Relaxed point defects in N2Sr2F2KClCa2 (R3m)

Each is one defect in a periodic cell, named by the atoms that it adds and removes. Nearby atoms may have rearranged, and its site needn't be the most stable one. Unless it was free, the lattice is the bulk crystal's, which may come from another functional.

One interstitial F atom (Ca14Cl7F15K7N14Sr14, charge -1), loosely relaxed in r2SCAN:
71
Lattice="-7.417 -6.4233 0 1.8542 -9.6349 0 0 -2.1411 15.8772" pbc="T T T"
N -5.573 -9.654 0.049
N -1.875 -9.639 0.022
N -1.873 -3.231 0.025
N -0.004 -0.006 0.022
N -3.739 -12.856 0.052
N -0.007 -6.42 0.054
Sr -5.579 -11.786 1.408
Sr -1.892 -11.8 1.405
Sr -3.718 -8.571 1.358
Sr -0.015 -8.551 1.4
Sr -5.576 -5.371 1.36
Sr -1.88 -5.364 1.362
Sr 0.005 -2.167 1.404
F -5.583 -13.938 3.097
F -3.704 -10.716 3.099
F -0.018 -10.709 3.088
F -5.573 -7.497 3.087
F -1.867 -7.496 3.088
F -3.715 -4.3 3.092
F -0.011 -4.272 3.104
K -5.579 -16.069 4.629
K -3.722 -12.87 4.622
K -5.551 -9.639 4.632
K -1.867 -9.627 4.634
K -3.725 -6.441 4.631
K -0.008 -6.421 4.628
K -1.869 -3.216 4.642
Cl -3.723 -15.005 6.723
Cl -5.561 -11.787 6.721
Cl -1.894 -11.771 6.701
Cl -3.716 -8.563 6.741
Cl -0.009 -8.555 6.721
Cl -1.87 -5.383 6.7
Cl 0.019 -2.137 6.701
Ca -1.85 -13.922 8.727
Ca -0.012 -10.713 8.722
Ca -0.01 -4.273 8.724
Ca -5.57 -13.924 8.755
Ca -3.704 -10.699 8.778
Ca -5.573 -7.515 8.779
Ca -1.87 -7.484 8.781
N -1.862 -3.212 9.747
N -5.595 -16.074 9.943
N -3.697 -12.863 9.936
N 0 -6.395 9.94
N -5.566 -9.635 9.978
N -1.868 -9.635 9.969
N -3.721 -6.434 9.971
Sr -3.743 -15.008 11.34
Sr -5.533 -11.794 11.341
Sr -0.014 -8.532 11.338
Sr -1.821 -11.808 11.356
Sr -3.716 -8.568 11.389
Sr -1.86 -5.302 11.357
Sr -0.06 -2.172 11.356
F -0.015 -12.849 12.632
F -5.575 -13.92 13.126
F -3.653 -10.712 13.06
F -5.62 -7.55 13.062
F -1.878 -7.432 13.064
F -2.288 -14.167 13.172
F -0.013 -10.221 13.162
F 0.402 -4.538 13.158
Ca -5.584 -9.673 14.64
Ca -1.841 -9.639 14.644
Ca -3.744 -6.412 14.643
Ca -5.617 -16.051 14.658
Ca -3.723 -12.899 14.658
Ca 0.016 -6.413 14.657
Ca -0.012 -12.86 14.802
N -3.725 -8.573 15.845

One interstitial Cl atom (Ca14Cl8F14K7N14Sr14, charge +1), loosely relaxed in r2SCAN:
71
Lattice="-7.417 -6.4233 0 1.8542 -9.6349 0 0 -2.1411 15.8772" pbc="T T T"
Sr -1.851 -11.767 1.347
Sr -5.566 -11.759 1.364
Sr -3.711 -8.563 1.352
Sr -0.001 -8.543 1.361
Sr -5.544 -5.354 1.365
Sr -1.835 -5.336 1.352
Sr 0.005 -2.14 1.35
F -5.545 -13.848 3.024
F -3.682 -10.681 3.037
F 0.011 -10.685 3.03
F -5.533 -7.464 3.034
F -1.796 -7.515 3.027
F -3.66 -4.285 3.032
F -0.005 -4.261 3.046
K -5.539 -15.962 4.533
K -3.643 -12.831 4.59
K -5.54 -9.591 4.589
K -1.837 -9.645 4.643
K -3.599 -6.462 4.569
K 0.009 -6.403 4.646
K -1.842 -3.168 4.623
Cl -3.522 -15.055 6.632
Cl 0.036 -1.939 6.649
Cl -5.484 -11.729 6.65
Cl 0.032 -8.589 6.73
Cl -1.849 -5.281 6.738
Cl -1.838 -11.769 6.785
Cl -3.692 -8.57 6.784
Ca -5.13 -14.232 8.598
Ca -0.068 -3.743 8.626
Ca -1.782 -13.907 8.779
Ca -3.746 -10.752 8.76
Ca -0.077 -10.623 8.781
Ca -5.492 -7.507 8.813
Ca -2.004 -7.563 8.861
Cl 0.304 -6.246 9.021
N -5.571 -16.079 9.982
N -3.718 -12.903 9.965
N -5.596 -9.622 9.972
N -1.896 -9.647 10.019
N -3.737 -6.412 10.023
N -1.87 -3.17 10.008
N -0.278 -6.571 10.598
Sr -3.745 -15 11.445
Sr -5.562 -11.777 11.386
Sr -1.927 -11.778 11.401
Sr 0.012 -2.156 11.443
Sr -0.003 -8.762 11.538
Sr -3.728 -8.574 11.457
Sr -2.022 -5.23 11.542
F -3.812 -10.749 13.004
F -5.543 -13.942 13.051
F -1.97 -13.866 13.055
F -0.029 -10.819 13.056
F -5.582 -7.49 13.054
F -1.916 -7.533 13.071
F 0.013 -4.238 13.052
Ca -3.707 -12.844 14.648
Ca 0.005 -6.41 14.637
Ca -5.533 -16.05 14.676
Ca 0.005 -12.807 14.667
Ca -5.573 -9.642 14.665
Ca -1.842 -9.615 14.67
Ca -3.71 -6.428 14.671
N -3.711 -14.982 15.849
N -5.563 -11.772 15.834
N -1.854 -11.76 15.837
N -3.697 -8.559 15.834
N 0.009 -8.553 15.815
N -1.852 -5.344 15.814
N -5.56 -18.187 15.853

One interstitial Cl atom (Ca14Cl8F14K7N14Sr14, charge -1), loosely relaxed in r2SCAN:
71
Lattice="-7.417 -6.4233 0 1.8542 -9.6349 0 0 -2.1411 15.8772" pbc="T T T"
Sr -1.863 -5.694 1.064
Sr -5.582 -5.596 1.209
Sr -5.538 -12.018 1.259
Sr -3.746 -8.774 1.331
Sr -0.002 -8.752 1.319
Sr -1.886 -12.057 1.398
Sr -0.025 -2.428 1.415
F -1.95 -7.537 2.926
F -5.922 -13.9 2.985
F -3.439 -10.679 3.038
F -5.485 -7.566 2.979
F -2.948 -14.014 3.079
F -6.471 -10.753 3.065
F 0.149 -10.519 3.127
Cl -1.944 -4.1 3.283
K -5.305 -15.853 4.526
K -1.811 -9.467 4.608
K -3.67 -6.15 4.58
K -0.145 -6.172 4.574
K -4.059 -12.604 4.686
K -5.334 -9.467 4.781
K -1.815 -2.352 5.301
Cl 0.087 -8.529 6.704
Cl -3.67 -14.82 6.821
Cl -3.572 -8.322 6.825
Cl -1.856 -5.107 6.85
Cl -5.69 -11.633 6.889
Cl -2.156 -11.581 6.899
Cl -7.11 -8.347 6.952
Ca -5.548 -13.826 8.815
Ca -1.859 -13.821 8.82
Ca 0.016 -10.59 8.845
Ca -1.822 -7.386 8.826
Ca 0.007 -4.175 8.843
Ca -3.747 -10.575 8.869
Ca -5.498 -7.361 8.887
N -5.558 -15.965 10.047
N -3.714 -12.766 10.03
N -1.843 -9.544 10.038
N 0.009 -6.344 10.025
N -1.85 -3.112 9.996
N -5.547 -9.536 10.081
N -3.679 -6.332 10.056
Sr -3.701 -14.903 11.43
Sr -5.555 -11.72 11.423
Sr -1.849 -11.722 11.393
Sr 0.004 -8.488 11.427
Sr -1.842 -5.274 11.415
Sr 0.002 -2.07 11.416
Sr -3.682 -8.489 11.455
F -5.55 -13.868 13.01
F -1.841 -13.891 13.038
F -3.662 -10.772 13.036
F -0.021 -10.737 13.028
F -5.597 -7.443 13
F -1.839 -7.41 12.98
F 0.01 -4.291 13.039
Ca -3.715 -6.57 14.548
Ca -5.569 -16.268 14.566
Ca -3.696 -13.026 14.615
Ca -5.62 -9.874 14.602
Ca -1.865 -9.924 14.55
Ca 0.017 -6.573 14.565
Ca -0.023 -13.062 14.66
N -3.677 -15.163 15.722
N -3.743 -8.769 15.661
N 0.031 -8.752 15.672
N -1.856 -5.541 15.748
N -1.88 -11.954 15.824
N -5.577 -11.944 15.772
N -0.046 -2.335 15.783

One interstitial N atom (Ca14Cl7F14K7N15Sr14, charge +1, atomic moments summing to 1.2 μB), loosely relaxed in r2SCAN:
71
Lattice="-7.417 -6.4233 0 1.8542 -9.6349 0 0 -2.1411 15.8772" pbc="T T T"
Sr -1.847 -11.78 1.342
Sr 0.003 -8.571 1.339
Sr -5.563 -5.352 1.341
Sr -1.852 -5.358 1.345
Sr -0.005 -2.14 1.339
Sr -5.559 -11.766 1.357
Sr -3.693 -8.57 1.355
F -5.58 -13.948 3.029
F -3.733 -10.698 3.045
F -0.04 -10.727 3.017
F -5.585 -7.505 3.03
F -1.848 -7.503 3.035
F -3.719 -4.29 3.028
F -0.001 -4.275 3.038
K -5.642 -16.123 4.575
K -3.734 -12.859 4.592
K -5.587 -9.627 4.641
K -1.88 -9.637 4.625
K -3.726 -6.441 4.595
K 0.003 -6.428 4.616
K -1.876 -3.231 4.618
Cl -3.859 -15.074 6.656
Cl -1.887 -11.789 6.724
Cl -1.881 -5.377 6.726
Cl -5.562 -11.785 6.758
Cl -3.728 -8.565 6.762
Cl -0.019 -8.568 6.752
Cl -0.049 -2.173 6.803
Ca -2.163 -14.096 8.555
Ca -3.684 -10.716 8.749
Ca -1.861 -7.47 8.74
Ca -5.614 -13.903 8.78
Ca 0.031 -10.598 8.756
Ca -5.584 -7.545 8.778
Ca 0.105 -4.315 8.758
N -2.255 -3.442 9.514
N -3.728 -12.853 9.947
N -5.543 -16.038 10.008
N -1.81 -9.661 9.967
N -5.54 -9.631 10.019
N -3.729 -6.436 9.951
N -0.028 -6.377 9.983
N -1.44 -2.97 10.353
Sr -3.673 -14.934 11.388
Sr -5.57 -11.768 11.406
Sr -1.904 -11.753 11.374
Sr -3.636 -8.565 11.372
Sr 0.015 -8.57 11.404
Sr -1.874 -5.398 11.378
Sr -7.137 -8.403 11.602
F -5.544 -13.919 13.036
F -1.801 -13.855 12.967
F -3.632 -10.737 12.992
F -1.836 -7.411 12.985
F 0.006 -10.63 13.055
F -5.366 -7.411 13.055
F 0.055 -4.288 13.051
Ca 0.01 -12.851 14.625
Ca -3.707 -12.848 14.643
Ca -1.835 -9.657 14.643
Ca -3.703 -6.441 14.64
Ca 0.002 -6.406 14.636
Ca -5.578 -16.01 14.658
Ca -5.545 -9.656 14.66
N -3.703 -14.979 15.827
N -5.553 -11.771 15.829
N -1.847 -11.779 15.817
N -7.403 -8.557 15.791
N -3.699 -8.572 15.826
N 0.004 -8.555 15.831
N -1.847 -5.35 15.818

One interstitial N atom (Ca14Cl7F14K7N15Sr14, charge -1), loosely relaxed in r2SCAN:
71
Lattice="-7.417 -6.4233 0 1.8542 -9.6349 0 0 -2.1411 15.8772" pbc="T T T"
N -1.885 -9.581 0.008
N 0.1 -6.392 0.029
N -1.799 -3.113 0.021
N -3.217 -6.12 0.395
Sr -3.742 -8.447 1.283
Sr -5.494 -5.387 1.281
Sr -5.473 -11.765 1.376
Sr -1.838 -11.754 1.392
Sr -0.006 -8.511 1.397
Sr 0.013 -2.066 1.372
Sr -1.608 -5.185 1.599
F -5.496 -13.916 3.087
F 0.035 -10.671 3.12
F -3.697 -10.64 3.091
F -5.543 -7.439 3.075
F -1.707 -7.465 3.206
F 0.132 -4.185 3.218
F -3.64 -4.113 3.195
K -3.658 -6.36 4.588
K -5.534 -16.025 4.655
K -3.703 -12.792 4.657
K -1.842 -9.613 4.654
K -5.483 -9.544 4.691
K 0.094 -6.385 4.707
K -1.795 -3.139 4.725
Cl -3.689 -14.963 6.757
Cl -5.54 -11.718 6.799
Cl -1.864 -11.741 6.794
Cl -0.002 -8.554 6.778
Cl -3.679 -8.499 6.796
Cl -1.851 -5.331 6.776
Cl 0.031 -2.098 6.809
Ca -5.585 -13.91 8.799
Ca -1.885 -13.905 8.816
Ca -3.731 -10.674 8.835
Ca -0.031 -10.681 8.815
Ca -5.575 -7.478 8.836
Ca -1.885 -7.479 8.842
Ca -0.026 -4.272 8.813
N -5.598 -16.035 9.992
N -3.739 -12.837 9.983
N -5.593 -9.617 10.04
N -1.894 -9.61 10.047
N -0.038 -6.414 10.005
N -1.888 -3.208 9.985
N -3.743 -6.423 10.053
Sr -3.744 -14.97 11.431
Sr -5.595 -11.794 11.394
Sr -1.887 -11.773 11.42
Sr -0.021 -8.552 11.424
Sr -1.889 -5.335 11.419
Sr -0.061 -2.116 11.399
Sr -3.765 -8.563 11.494
F -3.776 -10.958 12.967
F -5.828 -7.395 12.956
F -0.079 -4.287 13.016
F -5.61 -13.91 13.054
F -1.832 -13.856 13.066
F -0.038 -10.673 13.061
F -1.838 -7.478 13.155
Ca -5.832 -9.768 14.516
Ca -5.531 -16.058 14.659
Ca -3.704 -12.785 14.659
Ca -0.067 -12.794 14.682
Ca 0 -6.456 14.71
Ca -1.851 -9.517 14.763
Ca -3.605 -6.453 14.767
N -4.133 -8.783 15.376
N -5.615 -11.814 15.85
N 1.771 -11.764 15.84
N -3.658 -14.977 15.856

One interstitial N atom (Ca14Cl7F14K7N15Sr14, charge -3), loosely relaxed in r2SCAN:
71
Lattice="-7.417 -6.4233 0 1.8542 -9.6349 0 0 -2.1411 15.8772" pbc="T T T"
N -3.702 -6.431 0.013
N -5.562 -9.655 0.139
N -1.895 -9.616 0.117
N -7.361 -6.399 0.117
N 0.025 -6.419 0.149
N -1.847 -3.271 0.112
N -3.718 -12.839 0.15
Sr -1.857 -11.786 1.423
Sr -3.715 -8.56 1.391
Sr 0.011 -8.561 1.414
Sr -5.534 -5.352 1.395
Sr -1.855 -5.377 1.394
Sr 0.01 -2.157 1.418
Sr -5.555 -11.779 1.454
F -5.572 -13.933 3.14
F -3.686 -10.712 3.147
F -0.01 -10.706 3.132
F -5.563 -7.49 3.132
F -1.862 -7.492 3.133
F -3.686 -4.303 3.145
F 0.006 -4.256 3.152
K -5.574 -16.059 4.613
K -3.71 -12.872 4.606
K -5.532 -9.632 4.625
K -1.859 -9.616 4.626
K -3.72 -6.447 4.631
K 0.005 -6.412 4.609
K -1.853 -3.208 4.644
Cl 0.036 -2.123 6.649
Cl -3.723 -15.006 6.683
Cl -5.546 -11.779 6.67
Cl -1.898 -11.758 6.65
Cl -3.703 -8.563 6.72
Cl -0.012 -8.543 6.678
Cl -1.859 -5.391 6.652
Ca -5.572 -13.911 8.71
Ca -1.856 -13.927 8.693
Ca -0.013 -10.703 8.697
Ca 0.01 -4.264 8.695
Ca -3.666 -10.705 8.784
Ca -5.606 -7.546 8.785
Ca -1.886 -7.436 8.792
N -1.86 -3.216 9.55
N -5.625 -16.036 9.873
N -3.703 -12.9 9.87
N -5.521 -9.665 9.93
N -1.86 -9.574 9.913
N -3.779 -6.448 9.915
N 0.037 -6.374 9.874
Sr -3.774 -15.023 11.281
Sr -5.503 -11.808 11.284
Sr -0.02 -8.488 11.276
Sr -1.762 -11.829 11.381
Sr -3.713 -8.556 11.373
Sr -1.878 -5.219 11.389
Sr -0.125 -2.203 11.4
N -0.034 -12.835 12.649
F -3.598 -10.641 13.09
F -5.587 -7.634 13.1
F -1.962 -7.423 13.097
F -5.555 -13.9 13.16
F -6.698 -11.117 13.247
F -2.603 -14.376 13.261
F 0.021 -9.834 13.252
Ca -5.582 -16.038 14.695
Ca -3.704 -12.899 14.692
Ca -1.831 -9.663 14.66
Ca -5.575 -9.643 14.659
Ca -3.683 -6.416 14.666
Ca 0.052 -6.414 14.691
Ca 0.01 -12.852 14.784

One interstitial N atom (Ca14Cl7F14K7N15Sr14, charge +2, atomic moments summing to 0.6 μB), loosely relaxed in r2SCAN:
71
Lattice="-7.417 -6.4233 0 1.8542 -9.6349 0 0 -2.1411 15.8772" pbc="T T T"
Sr -1.847 -11.783 1.348
Sr -0.009 -2.146 1.345
Sr -5.562 -11.766 1.376
Sr -3.703 -8.579 1.375
Sr 0.003 -8.58 1.353
Sr -5.569 -5.359 1.359
Sr -1.853 -5.352 1.362
F -5.573 -13.942 3.033
F -0.051 -10.732 3.017
F -5.589 -7.502 3.034
F -1.852 -7.508 3.036
F -3.717 -4.295 3.032
F 0 -4.259 3.038
F -3.735 -10.705 3.055
K -5.652 -16.123 4.562
K -3.719 -12.864 4.596
K -5.587 -9.615 4.642
K -1.887 -9.64 4.628
K -3.723 -6.443 4.602
K -0.001 -6.405 4.594
K -1.877 -3.229 4.611
Cl -3.882 -15.086 6.669
Cl -0.021 -8.516 6.737
Cl -1.88 -5.357 6.747
Cl -5.542 -11.786 6.764
Cl -1.864 -11.797 6.767
Cl -3.731 -8.557 6.787
Cl -0.061 -2.176 6.825
Ca -2.201 -14.09 8.528
Ca -3.675 -10.703 8.741
Ca -0.004 -10.507 8.669
Ca -1.855 -7.442 8.732
Ca 0.143 -4.335 8.731
Ca -5.62 -13.884 8.772
Ca -5.603 -7.555 8.765
N -2.257 -3.468 9.541
N -3.726 -12.858 9.938
N -5.577 -16.101 9.995
N -1.805 -9.659 9.958
N -5.541 -9.615 10.023
N -3.681 -6.371 9.959
N -0.017 -6.375 9.981
N -1.431 -2.983 10.293
Sr -3.662 -14.925 11.403
Sr -5.572 -11.77 11.423
Sr -1.906 -11.742 11.398
Sr -3.628 -8.57 11.381
Sr 0.023 -8.585 11.422
Sr -1.832 -5.456 11.469
Sr -7.124 -8.415 11.641
F -1.787 -13.854 12.904
F -3.638 -10.706 12.944
F -5.531 -13.931 12.994
F 0.006 -10.674 13
F -1.827 -7.471 12.964
F -5.338 -7.391 13.011
F -0.002 -4.256 12.969
Ca -0.001 -12.845 14.632
Ca -5.578 -16.015 14.687
Ca -3.709 -12.851 14.671
Ca -5.53 -9.652 14.688
Ca -1.842 -9.655 14.657
Ca -3.718 -6.456 14.673
Ca 0.002 -6.431 14.665
N -3.71 -14.983 15.833
N -5.56 -11.777 15.817
N -1.852 -11.775 15.82
N -7.403 -8.564 15.785
N -3.696 -8.579 15.841
N 0 -8.564 15.839
N -1.849 -5.354 15.803

One interstitial N atom (Ca14Cl7F14K7N15Sr14, charge -2, atomic moments summing to 0.7 μB), relaxed in r2SCAN:
71
Lattice="-7.417 -6.4233 0 1.8542 -9.6349 0 0 -2.1411 15.8772" pbc="T T T"
N -1.881 -9.623 0.044
N -7.383 -6.405 0.044
N -3.703 -6.427 0.009
N -1.846 -3.252 0.044
N -3.726 -12.849 0.13
N -5.552 -9.658 0.122
N 0.018 -6.408 0.127
Sr -1.843 -11.782 1.389
Sr -3.703 -8.562 1.381
Sr 0.003 -8.575 1.387
Sr -5.55 -5.365 1.385
Sr -1.858 -5.362 1.385
Sr 0.001 -2.141 1.388
Sr -5.558 -11.781 1.457
F -5.571 -13.946 3.133
F -3.68 -10.705 3.135
F -0.003 -10.709 3.119
F -5.567 -7.484 3.121
F -1.857 -7.505 3.122
F -3.686 -4.288 3.126
F -0.013 -4.255 3.138
K -5.57 -16.068 4.637
K -3.705 -12.865 4.621
K -5.548 -9.628 4.628
K -1.855 -9.631 4.639
K -3.708 -6.432 4.631
K -0.002 -6.417 4.623
K -1.858 -3.206 4.651
Cl -3.713 -15.002 6.708
Cl -5.554 -11.774 6.7
Cl -1.872 -11.771 6.702
Cl -3.71 -8.561 6.727
Cl -0.009 -8.555 6.709
Cl -1.857 -5.365 6.705
Cl 0.007 -2.137 6.704
Ca -5.568 -13.914 8.725
Ca -1.86 -13.928 8.745
Ca -0.016 -10.698 8.746
Ca 0.008 -4.268 8.748
Ca -3.679 -10.706 8.767
Ca -5.591 -7.524 8.771
Ca -1.875 -7.457 8.772
N -1.863 -3.212 9.754
N -5.612 -16.044 9.895
N -3.706 -12.884 9.897
N -5.524 -9.657 9.932
N -1.862 -9.583 9.927
N -3.759 -6.446 9.928
N 0.026 -6.388 9.896
Sr -3.758 -15.009 11.308
Sr -5.531 -11.8 11.312
Sr -0.007 -8.513 11.305
Sr -1.851 -11.777 11.387
Sr -3.715 -8.562 11.371
Sr -1.867 -5.334 11.397
Sr -0.024 -2.152 11.397
N -0.02 -12.841 12.54
F -5.557 -13.903 13.134
F -3.611 -10.651 13.07
F -5.579 -7.611 13.073
F -1.954 -7.434 13.069
F -2.521 -14.32 13.248
F -6.766 -11.075 13.246
F 0.012 -9.93 13.245
Ca -5.596 -16.019 14.687
Ca -3.718 -12.913 14.688
Ca 0.008 -12.853 14.683
Ca -5.554 -9.659 14.658
Ca -1.83 -9.629 14.657
Ca -3.717 -6.42 14.66
Ca 0.067 -6.412 14.684

One interstitial K atom (Ca14Cl7F14K8N14Sr14, charge +1), loosely relaxed in r2SCAN:
71
Lattice="-7.417 -6.4233 0 1.8542 -9.6349 0 0 -2.1411 15.8772" pbc="T T T"
N -1.853 -3.215 0.001
Sr -5.569 -11.77 1.323
Sr -3.718 -8.562 1.342
Sr -0.009 -8.571 1.339
Sr -5.549 -5.355 1.328
Sr -1.857 -5.381 1.348
Sr 0.02 -2.137 1.349
Sr -1.866 -11.767 1.351
F -5.561 -13.908 2.944
F -3.635 -10.718 3.011
F -5.614 -7.552 3.015
F -1.884 -7.428 3.022
F -0.012 -10.642 3.065
F -3.765 -4.328 3.06
F 0.064 -4.311 3.057
K -1.855 -3.219 4.374
K -5.549 -15.949 4.555
K -3.808 -12.88 4.565
K -5.41 -9.737 4.611
K -1.849 -9.467 4.624
K -3.876 -6.512 4.619
K 0.076 -6.488 4.566
Cl -2.223 -11.573 6.574
Cl -7.018 -8.336 6.553
Cl -1.872 -5.782 6.562
Cl -3.675 -14.893 6.823
Cl -5.676 -11.783 6.827
Cl 0.063 -8.646 6.826
Cl -3.704 -8.572 6.893
K -1.825 -3.202 7.356
Ca -5.552 -13.917 8.885
Ca -3.696 -10.689 8.882
Ca -5.546 -7.497 8.882
Ca -1.87 -7.496 8.876
Ca -2.053 -14.014 8.965
Ca 0.007 -10.477 8.981
Ca 0.2 -4.402 8.988
N -1.856 -3.212 9.95
N -5.568 -16.032 10.117
N -3.725 -12.855 10.119
N -5.533 -9.653 10.105
N -1.843 -9.598 10.109
N -3.735 -6.423 10.101
N 0.025 -6.439 10.108
Sr -1.852 -5.334 11.443
Sr -0.012 -2.156 11.446
Sr -1.83 -11.777 11.45
Sr -3.707 -8.556 11.512
Sr -3.739 -15.025 11.553
Sr -5.523 -11.789 11.557
Sr -0.008 -8.515 11.564
F -5.554 -13.915 13.109
F -1.807 -13.901 13.08
F -3.659 -10.722 13.083
F 0.005 -10.748 13.08
F -5.605 -7.529 13.089
F -1.862 -7.424 13.097
F -0.047 -4.263 13.088
Ca -5.565 -16.072 14.649
Ca -3.694 -12.842 14.646
Ca -1.856 -9.657 14.644
Ca -0.004 -12.854 14.665
Ca -5.568 -9.622 14.651
Ca -3.687 -6.415 14.662
Ca -0.017 -6.411 14.66
N -3.706 -14.986 15.82
N -5.561 -11.771 15.815
N -1.862 -11.775 15.841
N -3.701 -8.568 15.817
N -0.003 -8.566 15.818
N -0.002 -2.141 15.841

One interstitial Sr atom (Ca14Cl7F14K7N14Sr15, charge +2), relaxed in r2SCAN:
71
Lattice="-7.417 -6.4233 0 1.8542 -9.6349 0 0 -2.1411 15.8772" pbc="T T T"
N -3.726 -12.771 0.045
N -1.788 -9.675 0.028
N -1.913 -3.27 0.031
N -5.46 -15.966 0.088
N -5.708 -9.601 0.082
N -3.679 -6.574 0.086
N -0.005 -6.433 0.068
Sr -5.61 -11.769 1.485
Sr -3.706 -8.616 1.47
Sr 0.031 -8.544 1.483
Sr -1.851 -5.402 1.485
Sr -5.523 -5.328 1.466
Sr -0.048 -2.123 1.468
Sr -1.856 -11.783 1.739
F -5.563 -7.498 3.038
F -5.543 -13.909 3.059
F -3.696 -10.731 3.107
F -0.027 -10.706 3.11
F -1.856 -7.526 3.058
F -3.694 -4.264 3.111
F -0.026 -4.272 3.06
K -5.548 -16.058 4.695
K -5.57 -9.629 4.694
K -3.716 -6.438 4.696
K -0.004 -6.427 4.691
K -3.738 -12.871 4.754
K -1.856 -9.605 4.755
K -1.824 -3.23 4.756
Cl -3.705 -15.006 6.773
Cl -5.582 -11.77 6.757
Cl -1.855 -11.775 6.761
Cl -3.72 -8.564 6.768
Cl 0.018 -8.558 6.764
Cl -1.858 -5.377 6.763
Cl 0.008 -2.129 6.767
Ca -5.565 -13.915 8.735
Ca -1.851 -13.922 8.719
Ca -3.718 -10.706 8.719
Ca 0.008 -10.699 8.734
Ca -5.559 -7.499 8.728
Ca -1.848 -7.503 8.737
Ca 0.002 -4.281 8.72
N -3.717 -12.837 9.94
N -5.567 -9.636 9.94
N -3.711 -6.436 9.946
N -1.843 -3.209 9.936
N -5.573 -16.06 9.961
N -1.854 -9.626 9.951
N 0.01 -6.432 9.96
Sr -3.707 -14.994 11.27
Sr -5.573 -11.76 11.291
Sr -1.859 -11.773 11.265
Sr -3.716 -8.59 11.289
Sr -0.003 -8.569 11.328
Sr -1.846 -5.349 11.267
Sr 0.017 -2.139 11.292
F -1.849 -13.911 12.545
F -5.691 -13.811 13.229
F -3.897 -10.735 13.2
F 0.165 -10.639 13.228
F -1.878 -7.691 13.226
F -5.44 -7.639 13.204
F 0.062 -4.099 13.201
Ca -4.242 -12.589 14.603
Ca 0.479 -12.501 14.596
Ca -3.644 -7.037 14.592
Ca -5.531 -15.924 14.708
Ca -1.752 -9.737 14.705
Ca -5.571 -9.639 14.705
Ca -0.121 -6.466 14.708
Sr -1.858 -13.938 14.807

One interstitial Sr atom (Ca14Cl7F14K7N14Sr15, charge +1, atomic moments summing to 0.3 μB), relaxed in r2SCAN:
71
Lattice="-7.417 -6.4233 0 1.8542 -9.6349 0 0 -2.1411 15.8772" pbc="T T T"
N -3.736 -12.728 0.009
N -1.97 -3.238 0.034
N -5.485 -15.942 0.119
N -3.674 -6.541 0.141
N -0.022 -6.423 0.106
N -5.758 -9.557 0.171
Sr -5.619 -11.751 1.492
Sr -3.723 -8.608 1.484
Sr 0.007 -8.544 1.473
Sr -1.854 -5.384 1.5
Sr -5.527 -5.291 1.453
Sr -0.075 -2.094 1.501
Sr -1.86 -11.777 1.602
F -5.532 -13.909 3.081
F -3.693 -10.732 3.111
F -0.045 -10.703 3.118
F -5.555 -7.483 3.084
F -1.851 -7.537 3.09
F -3.69 -4.254 3.113
F -0.019 -4.278 3.106
K -5.549 -16.074 4.68
K -3.695 -12.873 4.732
K -5.547 -9.635 4.683
K -1.846 -9.636 4.727
K 0.021 -6.453 4.68
K -3.684 -6.439 4.68
K -1.813 -3.235 4.734
Cl -3.675 -15.051 6.736
Cl -5.547 -11.792 6.73
Cl -1.801 -11.791 6.742
Cl -1.805 -5.404 6.745
Cl -3.683 -8.582 6.754
Cl 0.044 -8.595 6.754
Cl 0.042 -2.159 6.763
Ca -5.505 -13.958 8.721
Ca -3.659 -10.751 8.701
Ca -5.505 -7.557 8.739
Ca -1.788 -7.562 8.743
Ca -3.647 -4.329 8.673
Ca 0.091 -4.329 8.741
Ca 0.071 -10.734 8.751
N -3.637 -12.891 9.778
N -5.499 -9.692 9.947
N -3.637 -6.474 9.911
N -1.781 -3.253 9.919
N -5.507 -16.11 9.973
N -1.802 -9.677 9.96
N 0.09 -6.478 9.962
Sr -3.622 -15.036 11.24
Sr -1.812 -11.852 11.237
Sr -1.765 -5.397 11.242
Sr -5.422 -11.859 11.322
Sr -3.66 -8.623 11.323
Sr 0.077 -2.206 11.328
Sr 0.057 -8.61 11.356
F -3.29 -13.13 12.745
F 0.237 -10.632 13.234
F -1.856 -7.855 13.223
F -5.448 -7.625 13.208
F 0.228 -4.072 13.226
F -5.926 -13.775 13.284
F -3.947 -10.516 13.264
Sr -1.933 -13.896 14.57
Ca 0.491 -12.555 14.599
Ca -4.317 -12.545 14.629
Ca -3.588 -7.018 14.59
Ca -5.552 -15.905 14.708
Ca -1.778 -9.748 14.71
Ca -0.163 -6.425 14.729
Ca -5.57 -9.592 14.751
N -1.801 -11.837 15.866
